Relaxed structures from a DFT study of these cases:
- the reaction Y(CH3)* + F* + CH4(g) → Y(CH3)2* + HF(g) at a top Y atom (originally bonded to 3 O and 3 F) on fluorinated bixbyite Y2O3(111), with 3.1 F per nm²
- the reaction Y(CH3)2* + F* → Y vacancy + YF(CH3)2(g) at a top Y atom (originally bonded to 3 O and 3 F) on fluorinated bixbyite Y2O3(111), with 3.1 F per nm²
- the reaction Y* + 3 F* → Y vacancy + YF3(g) at a top Y atom (originally bonded to 3 O and 3 F) on fluorinated bixbyite Y2O3(111), with 3.1 F per nm²
- the reaction Y* + 3 F* + 2 CH4(g) → Y vacancy + YF(CH3)2(g) + 2 HF(g) at a top Y atom (originally bonded to 3 O and 3 F) on fluorinated bixbyite Y2O3(111), with 3.1 F per nm²
- the reaction Y(CH3)* + F* + Al(CH3)3(g) → Y(CH3)2* + AlF(CH3)2(g) at a top Y atom (originally bonded to 3 O and 3 F) on fluorinated bixbyite Y2O3(111), with 3.1 F per nm²
- the reaction Y* + 3 F* + 2 Al(CH3)3(g) → Y vacancy + YF(CH3)2(g) + 2 AlF(CH3)2(g) at a top Y atom (originally bonded to 3 O and 3 F) on fluorinated bixbyite Y2O3(111), with 3.1 F per nm²
- a top Y atom (originally bonded to 3 O and 3 F) carrying 1 CH3 (the surface has 1 F fewer) on fluorinated bixbyite Y2O3(111), with 3.1 F per nm²
- a top Y atom (originally bonded to 3 O and 3 F) carrying 2 CH3 (the surface has 2 F fewer) on fluorinated bixbyite Y2O3(111), with 3.1 F per nm²

They can include metastable forms and reference structures, such as a clean host or a free molecule. Learned potentials proposed many of the starting structures, and made any amorphous part.

A slab (C2F10H6O66Y48), relaxed in r2SCAN+rVV10 with the first 43 atoms held:
132
Lattice="14.9658 0 0 -7.4829 12.9608 0 0 0 27.5" pbc="T T F"
F 4.047 0.017 6.001
F 12.923 3.493 6
F 5.474 9.456 6.006
F 0.049 6.609 6.212
F -1.782 9.61 6.212
F 1.732 9.696 6.212
O 3.622 6.319 6.573
O -3.82 6.661 6.574
O 0.197 12.935 6.573
O 10.936 0.109 6.799
O 9.258 3.16 6.781
O 2.113 3.43 6.799
O 5.593 3.358 6.781
O 7.597 6.435 6.781
O 9.4 9.412 6.8
Y -1.973 5.538 7.064
Y 3.67 8.479 7.064
Y -1.698 11.896 7.064
Y 3.773 2.04 7.223
Y 7.346 2.067 7.154
Y 11.31 2.242 7.223
Y 9.499 5.325 7.154
Y 5.602 5.561 7.154
Y 7.366 8.671 7.223
Y 0 8.637 7.348
Y 1.765 5.469 7.401
Y -3.626 8.694 7.401
Y 1.86 11.75 7.401
Y 0.272 2.369 7.498
Y -5.563 11.536 7.499
Y 5.291 12.004 7.497
O 1.866 0.789 7.745
O 13.347 1.215 7.743
O 7.237 10.947 7.746
O 5.519 0.789 8.097
O 11.52 4.381 8.097
O -0.263 4.499 8.07
O 5.409 7.783 8.095
O 3.713 10.479 8.072
O -3.451 10.934 8.072
O -1.658 7.551 8.281
O 1.77 7.746 8.28
O -0.112 10.617 8.281
O 7.582 2.316 9.3
O 5.699 5.234 9.3
O 9.167 5.403 9.3
O 11.039 1.943 9.462
O 3.65 2.426 9.461
O 7.76 8.584 9.461
O 2.038 5.152 9.617
O -4.04 8.616 9.617
O 1.999 12.146 9.618
O 0.249 2.142 9.718
O -5.752 11.67 9.717
O 5.502 12.101 9.716
Y 2.117 0.932 10.096
Y 13.098 1.36 10.097
Y 7.235 10.658 10.096
Y 5.634 1.337 10.186
Y 10.991 4.205 10.188
Y 5.825 7.411 10.187
Y 0.004 4.322 10.297
Y 7.482 4.318 10.347
Y -3.741 10.794 10.296
Y 3.737 10.799 10.297
Y 9.144 1.223 10.458
Y 3.971 4.426 10.459
Y 1.874 7.283 10.512
Y 9.331 7.302 10.457
Y -2.113 7.694 10.51
Y 0.236 10.938 10.512
O -0.236 6.489 10.881
O 1.982 9.511 10.886
O -1.75 9.919 10.885
O 4.029 0.012 10.982
O 12.939 3.474 10.995
O 5.485 9.464 10.99
O 7.205 0.055 11.172
O 11.312 6.207 11.171
O 3.93 6.689 11.174
O 5.79 3.225 11.375
O 9.275 3.398 11.374
O 7.382 6.33 11.374
O 13.188 0.86 12.338
O 1.652 1.086 12.334
O 7.619 10.985 12.338
O 0.276 4.137 12.514
O 3.443 4.259 12.55
O 9.454 7.838 12.549
O -4.049 10.668 12.517
O 3.776 11.129 12.514
O 9.546 0.851 12.551
O 1.628 7.451 12.842
O -1.847 7.822 12.836
O 0.209 10.64 12.837
Y -0.234 6.256 13.112
Y 2.183 9.636 13.119
Y -1.956 10.033 13.117
Y -1.757 3.161 13.203
Y 5.625 9.854 13.201
Y -3.864 12.907 13.19
Y 7.486 12.948 13.265
Y 3.645 6.408 13.403
Y -3.754 6.593 13.4
Y 0.106 12.909 13.401
Y 11.31 0.154 13.533
Y 1.96 3.089 13.549
Y 9.359 3.065 13.525
Y 5.458 3.318 13.526
Y 7.628 6.569 13.524
Y 9.181 9.711 13.538
O -2.085 5.203 13.813
O 4.017 8.551 13.816
O -1.934 12.162 13.815
O 7.358 2.187 13.892
O 9.388 5.276 13.891
O 5.698 5.489 13.889
O 3.806 1.97 14.058
O 11.356 2.315 14.051
O 7.285 8.671 14.054
F -0.054 2.048 14.398
F 1.939 5.19 14.575
F -3.934 8.698 14.559
F 2.013 12.008 14.553
C 5.732 11.865 15.025
C -5.669 12.026 15.041
H 4.736 11.6 15.43
H 6.376 11.136 15.543
H -4.655 11.86 15.451
H -6.264 11.269 15.587
H 5.968 12.807 15.555
H -5.973 12.952 15.561
